Relaxed structures: Cu(111) on N-ended Ta2N(−12−11) (ε-Fe2N structure)

The metal film is strained to fit the substrate, and the learned potential PET-MAD placed it. DFT then relaxed the substrate's upper half and the film's two nearest planes, with the rest of the film rigid.

The substrate's slab alone (24 N and 48 Ta atoms), relaxed in r2SCAN+rVV10:
72
Lattice="-5.7922 7.0747 0 -8.6411 -7.0747 0 0 0 26.9245" pbc="T T F"
N -8.851 -5.278 5.5
N -12.713 -0.562 5.501
N -5.496 -0.562 5.501
N -7.427 1.796 5.5
Ta -8.592 -3.21 5.649
Ta -10.634 -0.716 5.649
Ta -3.417 -0.716 5.649
Ta -7.167 3.865 5.649
Ta -12.475 1.602 5.676
Ta -5.259 1.602 5.676
Ta -5.735 -2.687 5.88
Ta -9.558 1.981 5.88
Ta -2.342 1.981 5.88
Ta -4.311 4.387 5.88
Ta -7.58 -0.298 5.95
Ta -0.363 -0.298 5.95
N -9.099 -1.541 6.813
N -1.882 -1.541 6.813
Ta -8.698 -5.167 7.843
Ta -10.605 -2.775 7.81
Ta -3.389 -2.775 7.81
Ta -12.574 -0.433 7.844
Ta -5.357 -0.433 7.844
Ta -7.274 1.908 7.843
N -5.528 -2.589 7.971
N -9.42 2.165 7.97
N -2.204 2.165 7.97
N -4.104 4.486 7.971
Ta -7.668 -2.338 8.197
Ta -9.597 0.018 8.198
Ta -2.381 0.018 8.198
Ta -11.54 2.368 8.208
Ta -4.323 2.368 8.208
Ta -6.243 4.736 8.197
N -7.217 -5.908 9.18
N -5.792 1.166 9.18
Ta -5.346 -2.418 10.13
Ta -9.217 2.31 10.13
Ta -2 2.31 10.13
Ta -3.922 4.657 10.13
Ta -7.249 -0.027 10.2
Ta -0.033 -0.027 10.2
N -7.47 -2.146 10.374
N -9.37 0.175 10.374
N -2.153 0.175 10.374
N -6.046 4.929 10.374
Ta -7.627 -4.297 10.512
Ta -9.603 -1.954 10.54
Ta -2.386 -1.954 10.54
Ta -11.509 0.445 10.512
Ta -4.293 0.445 10.512
Ta -6.203 2.778 10.512
N -11.124 -3.199 11.489
N -3.907 -3.199 11.489
Ta -5.411 -4.43 12.395
Ta -3.986 2.645 12.395
Ta -7.275 -2.021 12.537
Ta -9.209 0.342 12.537
Ta -1.992 0.342 12.537
Ta -5.85 5.054 12.537
Ta -9.568 -4.039 12.614
Ta -11.64 -1.508 12.614
Ta -4.424 -1.508 12.614
Ta -8.143 3.036 12.614
Ta -7.734 -6.333 12.798
N -7.48 -4.163 12.835
N -11.35 0.563 12.835
N -4.133 0.563 12.835
Ta -6.31 0.742 12.798
N -6.056 2.912 12.835
N -7.737 -0.426 13.645
N -0.52 -0.426 13.645

The strained film alone (76 Cu atoms), relaxed in r2SCAN+rVV10:
76
Lattice="-5.7922 7.0747 0 -8.6411 -7.0747 0 0 0 26.9245" pbc="T T F"
Cu -8.648 -5.076 15.847
Cu -6.524 -3.959 15.847
Cu -10.627 -3.587 15.847
Cu -4.399 -2.842 15.847
Cu -8.503 -2.47 15.847
Cu -12.606 -2.098 15.847
Cu -2.275 -1.725 15.847
Cu -6.379 -1.353 15.847
Cu -10.482 -0.98 15.847
Cu -4.255 -0.236 15.847
Cu -8.358 0.136 15.847
Cu -12.461 0.509 15.847
Cu -2.13 0.881 15.847
Cu -6.234 1.254 15.847
Cu -10.337 1.626 15.847
Cu -4.11 2.371 15.847
Cu -8.213 2.743 15.847
Cu -6.089 3.86 15.847
Cu -5.944 6.466 15.847
Cu -7.153 -5.25 17.901
Cu -9.132 -3.761 17.901
Cu -7.008 -2.644 17.901
Cu -11.111 -2.272 17.901
Cu -4.884 -1.527 17.901
Cu -8.987 -1.155 17.901
Cu -13.09 -0.782 17.901
Cu -2.76 -0.41 17.901
Cu -6.863 -0.038 17.901
Cu -10.966 0.335 17.901
Cu -0.636 0.707 17.901
Cu -4.739 1.079 17.901
Cu -8.842 1.452 17.901
Cu -2.615 2.197 17.901
Cu -6.718 2.569 17.901
Cu -10.821 2.941 17.901
Cu -4.594 3.686 17.901
Cu -8.697 4.058 17.901
Cu -6.573 5.175 17.901
Cu -9.767 -5.047 19.964
Cu -7.643 -3.93 19.964
Cu -5.519 -2.813 19.964
Cu -9.622 -2.441 19.964
Cu -3.395 -1.696 19.964
Cu -7.498 -1.324 19.964
Cu -11.601 -0.951 19.964
Cu -1.271 -0.579 19.964
Cu -5.374 -0.207 19.964
Cu -9.477 0.166 19.964
Cu -13.58 0.538 19.964
Cu -3.25 0.91 19.964
Cu -7.353 1.283 19.964
Cu -11.456 1.655 19.964
Cu -5.229 2.4 19.964
Cu -9.332 2.772 19.964
Cu -3.105 3.517 19.964
Cu -7.208 3.889 19.964
Cu -5.084 5.006 19.964
Cu -8.399 -5.171 22.02
Cu -6.275 -4.054 22.02
Cu -10.378 -3.682 22.02
Cu -4.151 -2.937 22.02
Cu -8.254 -2.565 22.02
Cu -12.357 -2.192 22.02
Cu -6.13 -1.448 22.02
Cu -10.233 -1.075 22.02
Cu -4.006 -0.331 22.02
Cu -8.109 0.042 22.02
Cu -12.212 0.414 22.02
Cu -1.882 0.786 22.02
Cu -5.985 1.159 22.02
Cu -10.088 1.531 22.02
Cu -3.861 2.276 22.02
Cu -7.964 2.648 22.02
Cu -5.84 3.765 22.02
Cu -7.819 5.255 22.02
Cu -5.695 6.372 22.02
